Relaxed crystal structures

GaHfN (I4/mmm), relaxed in r2SCAN:
{"group": "I4/mmm", "cell": {"a": 3.092, "c": 21.214}, "sites": [["Ga", "4e", 0, 0, 0.0575], ["Hf", "4e", 0, 0, 0.1926], ["N", "4e", 0, 0, 0.2979]]}

GaHfN (P3m1), relaxed in r2SCAN:
{"group": "P3m1", "cell": {"a": 3.236, "c": 9.499}, "sites": [["Hf", "1a", 0, 0, 0], ["N", "1b", "1/3", "2/3", 0.1381], ["Hf", "1c", "2/3", "1/3", 0.2745], ["N", "1a", 0, 0, 0.3885], ["Ga", "1a", 0, 0, 0.5871], ["Ga", "1c", "2/3", "1/3", 0.7726]]}

GaHfN (R-3m), relaxed in r2SCAN:
{"group": "R-3m", "cell": {"a": 3.611, "c": 24.8}, "sites": [["Hf", "6c", 0, 0, 0.2813], ["N", "6c", 0, 0, 0.3693], ["Ga", "6c", 0, 0, 0.14]]}

GaHfN (Cmcm), relaxed in r2SCAN:
{"group": "Cmcm", "cell": {"a": 3.482, "b": 13.536, "c": 4.064}, "sites": [["Hf", "4c", 0, 0.1793, 0.25], ["Ga", "4c", 0, 0.4562, 0.25], ["N", "4c", 0, 0.763, 0.25]]}

GaHfN (P3m1), relaxed in r2SCAN:
{"group": "P3m1", "cell": {"a": 3.185, "c": 122.386}, "sites": [["Hf", "1b", "1/3", "2/3", 0], ["N", "1c", "2/3", "1/3", 0.0111], ["Hf", "1a", 0, 0, 0.0214], ["N", "1b", "1/3", "2/3", 0.0318], ["Hf", "1c", "2/3", "1/3", 0.0433], ["N", "1b", "1/3", "2/3", 0.0548], ["Hf", "1a", 0, 0, 0.0649], ["N", "1c", "2/3", "1/3", 0.0752], ["Hf", "1b", "1/3", "2/3", 0.0868], ["N", "1c", "2/3", "1/3", 0.0983], ["Hf", "1a", 0, 0, 0.1085], ["N", "1b", "1/3", "2/3", 0.1188], ["Hf", "1c", "2/3", "1/3", 0.1303], ["N", "1b", "1/3", "2/3", 0.1418], ["Hf", "1a", 0, 0, 0.152], ["N", "1c", "2/3", "1/3", 0.1623], ["Hf", "1b", "1/3", "2/3", 0.1738], ["N", "1c", "2/3", "1/3", 0.1853], ["Hf", "1a", 0, 0, 0.1956], ["N", "1b", "1/3", "2/3", 0.2058], ["Hf", "1c", "2/3", "1/3", 0.2173], ["N", "1b", "1/3", "2/3", 0.2289], ["Hf", "1a", 0, 0, 0.2391], ["N", "1c", "2/3", "1/3", 0.2493], ["Hf", "1b", "1/3", "2/3", 0.2609], ["N", "1c", "2/3", "1/3", 0.2724], ["Hf", "1a", 0, 0, 0.2826], ["N", "1b", "1/3", "2/3", 0.2928], ["Hf", "1c", "2/3", "1/3", 0.3044], ["N", "1b", "1/3", "2/3", 0.3159], ["Hf", "1a", 0, 0, 0.3261], ["N", "1c", "2/3", "1/3", 0.3364], ["Hf", "1b", "1/3", "2/3", 0.3479], ["N", "1c", "2/3", "1/3", 0.3594], ["Hf", "1a", 0, 0, 0.3697], ["N", "1b", "1/3", "2/3", 0.3799], ["Hf", "1c", "2/3", "1/3", 0.3914], ["N", "1b", "1/3", "2/3", 0.4029], ["Hf", "1a", 0, 0, 0.4132], ["N", "1c", "2/3", "1/3", 0.4234], ["Hf", "1b", "1/3", "2/3", 0.4349], ["N", "1c", "2/3", "1/3", 0.4464], ["Hf", "1a", 0, 0, 0.4567], ["N", "1b", "1/3", "2/3", 0.4669], ["Hf", "1c", "2/3", "1/3", 0.4784], ["N", "1b", "1/3", "2/3", 0.4899], ["Hf", "1a", 0, 0, 0.5003], ["N", "1c", "2/3", "1/3", 0.5103], ["Hf", "1b", "1/3", "2/3", 0.5218], ["N", "1c", "2/3", "1/3", 0.5331], ["Hf", "1a", 0, 0, 0.5439], ["N", "1b", "1/3", "2/3", 0.5527], ["Ga", "1b", "1/3", "2/3", 0.5684], ["Ga", "1a", 0, 0, 0.5845], ["Ga", "1c", "2/3", "1/3", 0.6015], ["Ga", "1b", "1/3", "2/3", 0.6184], ["Ga", "1a", 0, 0, 0.6353], ["Ga", "1c", "2/3", "1/3", 0.652], ["Ga", "1b", "1/3", "2/3", 0.6686], ["Ga", "1a", 0, 0, 0.685], ["Ga", "1c", "2/3", "1/3", 0.7015], ["Ga", "1b", "1/3", "2/3", 0.7179], ["Ga", "1a", 0, 0, 0.7343], ["Ga", "1c", "2/3", "1/3", 0.7507], ["Ga", "1b", "1/3", "2/3", 0.7671], ["Ga", "1a", 0, 0, 0.7837], ["Ga", "1c", "2/3", "1/3", 0.8003], ["Ga", "1b", "1/3", "2/3", 0.8169], ["Ga", "1a", 0, 0, 0.8337], ["Ga", "1c", "2/3", "1/3", 0.8504], ["Ga", "1b", "1/3", "2/3", 0.8669], ["Ga", "1a", 0, 0, 0.8834], ["Ga", "1c", "2/3", "1/3", 0.9], ["Ga", "1b", "1/3", "2/3", 0.9163], ["Ga", "1a", 0, 0, 0.9329], ["Ga", "1c", "2/3", "1/3", 0.9493], ["Ga", "1b", "1/3", "2/3", 0.9659], ["Ga", "1a", 0, 0, 0.982]]}

GaHfN (Pma2), relaxed in r2SCAN:
{"group": "Pma2", "cell": {"a": 4.537, "b": 4.528, "c": 53.61}, "sites": [["Hf", "2c", 0.25, 0.2507, 0], ["N", "2c", 0.25, 0.7425, 0.0006], ["Hf", "2c", 0.25, 0.7478, 0.0428], ["N", "2c", 0.25, 0.2493, 0.0411], ["Hf", "2c", 0.25, 0.2495, 0.084], ["N", "2c", 0.25, 0.7509, 0.0849], ["Hf", "2c", 0.25, 0.7506, 0.1267], ["N", "2c", 0.25, 0.2503, 0.1263], ["Hf", "2c", 0.25, 0.2507, 0.1687], ["N", "2c", 0.25, 0.7501, 0.1688], ["Hf", "2c", 0.25, 0.7499, 0.2108], ["N", "2c", 0.25, 0.2497, 0.211], ["Hf", "2c", 0.25, 0.2495, 0.2532], ["N", "2c", 0.25, 0.7499, 0.253], ["Hf", "2c", 0.25, 0.7499, 0.2952], ["N", "2c", 0.25, 0.2501, 0.2954], ["Hf", "2c", 0.25, 0.2501, 0.3376], ["N", "2c", 0.25, 0.7499, 0.3373], ["Hf", "2c", 0.25, 0.7506, 0.3795], ["N", "2c", 0.25, 0.2505, 0.3799], ["Hf", "2c", 0.25, 0.2496, 0.422], ["N", "2c", 0.25, 0.7496, 0.4216], ["Hf", "2c", 0.25, 0.7502, 0.4638], ["N", "2c", 0.25, 0.2494, 0.464], ["Hf", "2c", 0.25, 0.2537, 0.505], ["N", "2c", 0.25, 0.7456, 0.5066], ["Ga", "2c", 0.25, 0.8261, 0.5458], ["Ga", "2c", 0.25, 0.337, 0.5678], ["Ga", "2c", 0.25, 0.1549, 0.6118], ["Ga", "2c", 0.25, 0.6537, 0.6365], ["Ga", "2c", 0.25, 0.8396, 0.6803], ["Ga", "2c", 0.25, 0.34, 0.706], ["Ga", "2c", 0.25, 0.1611, 0.75], ["Ga", "2c", 0.25, 0.6615, 0.7759], ["Ga", "2c", 0.25, 0.838, 0.82], ["Ga", "2c", 0.25, 0.3385, 0.846], ["Ga", "2c", 0.25, 0.1533, 0.8899], ["Ga", "2c", 0.25, 0.6498, 0.9152], ["Ga", "2c", 0.25, 0.8658, 0.9575]]}

GaHfN (Pma2), no spin, relaxed in r2SCAN:
{"group": "Pma2", "cell": {"a": 4.491, "b": 4.498, "c": 56.155}, "sites": [["Hf", "2c", 0.25, 0.2497, -0.001], ["N", "2c", 0.25, 0.7495, 0.0023], ["Hf", "2c", 0.25, 0.75, 0.0415], ["N", "2c", 0.25, 0.2499, 0.0401], ["Hf", "2c", 0.25, 0.25, 0.0817], ["N", "2c", 0.25, 0.7502, 0.0821], ["Hf", "2c", 0.25, 0.7499, 0.1222], ["N", "2c", 0.25, 0.2501, 0.1223], ["Hf", "2c", 0.25, 0.25, 0.163], ["N", "2c", 0.25, 0.75, 0.1624], ["Hf", "2c", 0.25, 0.75, 0.2028], ["N", "2c", 0.25, 0.25, 0.2033], ["Hf", "2c", 0.25, 0.2501, 0.2433], ["N", "2c", 0.25, 0.75, 0.2436], ["Hf", "2c", 0.25, 0.75, 0.2844], ["N", "2c", 0.25, 0.2499, 0.2835], ["Hf", "2c", 0.25, 0.25, 0.324], ["N", "2c", 0.25, 0.7502, 0.3246], ["Hf", "2c", 0.25, 0.7499, 0.3645], ["N", "2c", 0.25, 0.2498, 0.3649], ["Hf", "2c", 0.25, 0.25, 0.4056], ["N", "2c", 0.25, 0.7495, 0.4044], ["Hf", "2c", 0.25, 0.7507, 0.4454], ["N", "2c", 0.25, 0.2504, 0.4471], ["Hf", "2c", 0.25, 0.2507, 0.4877], ["N", "2c", 0.25, 0.753, 0.485], ["Ga", "2c", 0.25, 0.3224, 0.5381], ["Ga", "2c", 0.25, 0.8215, 0.5656], ["Ga", "2c", 0.25, 0.6646, 0.6081], ["Ga", "2c", 0.25, 0.165, 0.634], ["Ga", "2c", 0.25, 0.3358, 0.6761], ["Ga", "2c", 0.25, 0.8361, 0.7016], ["Ga", "2c", 0.25, 0.665, 0.7438], ["Ga", "2c", 0.25, 0.1649, 0.7694], ["Ga", "2c", 0.25, 0.3365, 0.8115], ["Ga", "2c", 0.25, 0.8351, 0.8372], ["Ga", "2c", 0.25, 0.6674, 0.8794], ["Ga", "2c", 0.25, 0.1677, 0.9054], ["Ga", "2c", 0.25, 0.2517, 0.9489]]}

GaHfN (Pmn21), relaxed in r2SCAN:
{"group": "Pmn2_1", "cell": {"a": 3.196, "b": 58.233, "c": 5.511}, "sites": [["Hf", "2a", 0, 0, 0.3061], ["N", "2a", 0, 0.0241, 0.6394], ["N", "2a", 0, -0.0242, 0.6385], ["Hf", "2a", 0, 0.0458, -0.028], ["Hf", "2a", 0, -0.0456, -0.0275], ["N", "2a", 0, 0.0669, 0.3065], ["N", "2a", 0, -0.067, 0.3049], ["Hf", "2a", 0, 0.091, 0.6407], ["Hf", "2a", 0, -0.0913, 0.6372], ["N", "2a", 0, 0.1147, 0.2973], ["N", "2a", 0, -0.1154, 0.3146], ["Hf", "2a", 0, 0.1398, -0.0328], ["Hf", "2a", 0, -0.1353, -0.0216], ["N", "2a", 0, 0.1554, 0.6235], ["N", "2a", 0, -0.1587, 0.6624], ["Hf", "2a", 0, 0.1813, 0.3333], ["N", "2a", 0, 0.2064, 0.0416], ["N", "2a", 0, -0.2034, 0.0055], ["Hf", "2a", 0, 0.2229, 0.6989], ["Hf", "2a", 0, -0.2267, 0.6862], ["N", "2a", 0, 0.2477, 0.3644], ["N", "2a", 0, -0.247, 0.354], ["Hf", "2a", 0, 0.2708, 0.0255], ["Hf", "2a", 0, -0.2698, 0.0293], ["Ga", "2a", 0, 0.3068, 0.6792], ["Ga", "2a", 0, -0.3088, 0.7241], ["Ga", "2a", 0, 0.3398, 1.0025], ["Ga", "2a", 0, 0.3459, 0.4804], ["Ga", "2a", 0, -0.3816, 0.9871], ["Ga", "2a", 0, -0.3777, 0.4817], ["Ga", "2a", 0, 0.4119, 0.7419], ["Ga", "2a", 0, 0.4118, 0.2308], ["Ga", "2a", 0, -0.449, 0.7412], ["Ga", "2a", 0, -0.4494, 0.2387], ["Ga", "2a", 0, 0.4814, 0.9907], ["Ga", "2a", 0, 0.4816, 0.4898]]}

GaHfN (P3m1), relaxed in r2SCAN:
{"group": "P3m1", "cell": {"a": 3.183, "c": 14.274}, "sites": [["Hf", "1b", "1/3", "2/3", 0], ["N", "1c", "2/3", "1/3", 0.0927], ["Hf", "1a", 0, 0, 0.1824], ["N", "1b", "1/3", "2/3", 0.2625], ["Ga", "1b", "1/3", "2/3", 0.3917], ["N", "1c", "2/3", "1/3", 0.4514], ["Hf", "1a", 0, 0, 0.5646], ["Ga", "1b", "1/3", "2/3", 0.7158], ["Ga", "1a", 0, 0, 0.8476]]}

GaHfN (P3m1), relaxed in r2SCAN:
{"group": "P3m1", "cell": {"a": 3.215, "c": 19.013}, "sites": [["Hf", "1b", "1/3", "2/3", 0], ["N", "1c", "2/3", "1/3", 0.0711], ["Hf", "1a", 0, 0, 0.137], ["N", "1b", "1/3", "2/3", 0.2027], ["Hf", "1c", "2/3", "1/3", 0.2769], ["N", "1b", "1/3", "2/3", 0.3497], ["Hf", "1a", 0, 0, 0.4164], ["N", "1c", "2/3", "1/3", 0.4743], ["Ga", "1c", "2/3", "1/3", 0.5728], ["Ga", "1b", "1/3", "2/3", 0.6624], ["Ga", "1b", "1/3", "2/3", 0.7913], ["Ga", "1a", 0, 0, 0.8862]]}

GaHfN (Pm), relaxed in r2SCAN:
{"group": "Pm", "cell": {"a": 5.521, "b": 3.18, "c": 57.384, "beta": 90.85}, "sites": [["Hf", "1a", 0.3333, 0, 0], ["Hf", "1b", 0.8327, 0.5, -0.0006], ["N", "1a", 0.6714, 0, 0.0232], ["N", "1b", 0.1694, 0.5, 0.0233], ["Hf", "1a", 0.0069, 0, 0.0452], ["Hf", "1b", 0.5078, 0.5, 0.0452], ["N", "1a", 0.3438, 0, 0.0674], ["N", "1b", 0.8436, 0.5, 0.0674], ["Hf", "1a", 0.6807, 0, 0.092], ["Hf", "1b", 0.1808, 0.5, 0.092], ["N", "1a", 0.3511, 0, 0.1165], ["N", "1b", 0.8509, 0.5, 0.1165], ["Hf", "1a", 0.0211, 0, 0.1382], ["Hf", "1b", 0.5211, 0.5, 0.1382], ["N", "1a", 0.6913, 0, 0.1602], ["N", "1b", 0.1912, 0.5, 0.1602], ["Hf", "1a", 0.3615, 0, 0.1848], ["Hf", "1b", 0.8615, 0.5, 0.1848], ["N", "1a", 0.6988, 0, 0.2093], ["N", "1b", 0.1988, 0.5, 0.2093], ["Hf", "1a", 0.0354, 0, 0.2311], ["Hf", "1b", 0.5353, 0.5, 0.2311], ["N", "1a", 0.3719, 0, 0.2529], ["N", "1b", 0.8719, 0.5, 0.2529], ["Hf", "1a", 0.7092, 0, 0.2775], ["Hf", "1b", 0.2092, 0.5, 0.2775], ["N", "1a", 0.3795, 0, 0.3021], ["N", "1b", 0.8794, 0.5, 0.3021], ["Hf", "1a", 0.0496, 0, 0.324], ["Hf", "1b", 0.5497, 0.5, 0.324], ["N", "1a", 0.7198, 0, 0.3457], ["N", "1b", 0.2197, 0.5, 0.3457], ["Hf", "1a", 0.3901, 0, 0.3702], ["Hf", "1b", 0.89, 0.5, 0.3702], ["N", "1a", 0.7273, 0, 0.3947], ["N", "1b", 0.2274, 0.5, 0.3947], ["Hf", "1a", 0.0641, 0, 0.417], ["Hf", "1b", 0.564, 0.5, 0.417], ["N", "1a", 0.4003, 0, 0.4383], ["N", "1b", 0.9006, 0.5, 0.4382], ["Hf", "1a", 0.7373, 0, 0.4628], ["Hf", "1b", 0.238, 0.5, 0.4627], ["N", "1a", 0.4087, 0, 0.4869], ["N", "1b", 0.9066, 0.5, 0.4868], ["Hf", "1a", 0.0783, 0, 0.5099], ["Hf", "1b", 0.5768, 0.5, 0.5108], ["N", "1a", 0.7487, 0, 0.5285], ["N", "1b", 0.2461, 0.5, 0.5286], ["Ga", "1a", 0.808, 0, 0.5623], ["Ga", "1b", 0.1937, 0.5, 0.5625], ["Ga", "1a", 0.458, 0, 0.5899], ["Ga", "1b", 0.7578, 0.5, 0.6179], ["Ga", "1a", 0.1538, 0, 0.6234], ["Ga", "1b", 0.4065, 0.5, 0.6532], ["Ga", "1a", 0.8137, 0, 0.6596], ["Ga", "1b", 0.077, 0.5, 0.6882], ["Ga", "1a", 0.4823, 0, 0.6947], ["Ga", "1b", 0.7485, 0.5, 0.7237], ["Ga", "1a", 0.1346, 0, 0.7304], ["Ga", "1b", 0.4336, 0.5, 0.7566], ["Ga", "1a", 0.732, 0, 0.7826], ["Ga", "1b", 0.1189, 0.5, 0.7893], ["Ga", "1a", 0.3864, 0, 0.8181], ["Ga", "1b", 0.7916, 0.5, 0.825], ["Ga", "1a", 0.0562, 0, 0.8537], ["Ga", "1b", 0.4644, 0.5, 0.8598], ["Ga", "1a", 0.7174, 0, 0.8887], ["Ga", "1b", 0.1336, 0.5, 0.8942], ["Ga", "1a", 0.3804, 0, 0.9239], ["Ga", "1b", 0.8149, 0.5, 0.9295], ["Ga", "1a", 0.0205, 0, 0.9607], ["Ga", "1b", 0.4781, 0.5, 0.9619]]}

GaHfN (Cccm), relaxed in r2SCAN:
{"group": "Cccm", "cell": {"a": 4.49, "b": 69.907, "c": 4.47}, "sites": [["Ga", "8l", 0.1677, 0.233, 0], ["Ga", "8l", 0.1674, 0.712, 0], ["Ga", "8l", 0.1796, 0.3444, 0], ["Ga", "8l", 0.1811, 0.8223, 0], ["Hf", "8l", 0.2495, 0.3849, 0], ["Hf", "8l", 0.2496, 0.9188, 0], ["Hf", "8l", 0.2501, 0.049, 0], ["Hf", "8l", 0.2499, 0.5162, 0], ["N", "8l", 0.2472, 0.8869, 0], ["N", "8l", 0.2498, 0.4177, 0], ["N", "8l", 0.2499, 0.0164, 0], ["N", "8l", 0.2497, 0.5484, 0]]}

GaHfN (Cccm), no spin, relaxed in r2SCAN:
{"group": "Cccm", "cell": {"a": 4.502, "b": 103.19, "c": 4.487}, "sites": [["Hf", "8l", 0.75, 0.0111, 0], ["Hf", "8l", 0.2499, 0.0329, 0], ["Hf", "8l", 0.7499, 0.0549, 0], ["Hf", "8l", 0.2501, 0.0771, 0], ["Hf", "8l", 0.7506, 0.0988, 0], ["Hf", "8l", 0.2504, 0.1218, 0], ["N", "8l", 0.2501, 0.0109, 0], ["N", "8l", 0.75, 0.033, 0], ["N", "8l", 0.2499, 0.055, 0], ["N", "8l", 0.7497, 0.0767, 0], ["N", "8l", 0.2503, 0.0997, 0], ["N", "8l", 0.7529, 0.1204, 0], ["Ga", "8l", 0.3213, 0.1492, 0], ["Ga", "8l", 0.8195, 0.1641, 0], ["Ga", "8l", 0.6673, 0.1874, 0], ["Ga", "8l", 0.1675, 0.2015, 0], ["Ga", "8l", 0.3336, 0.2245, 0], ["Ga", "8l", 0.8336, 0.2385, 0]]}
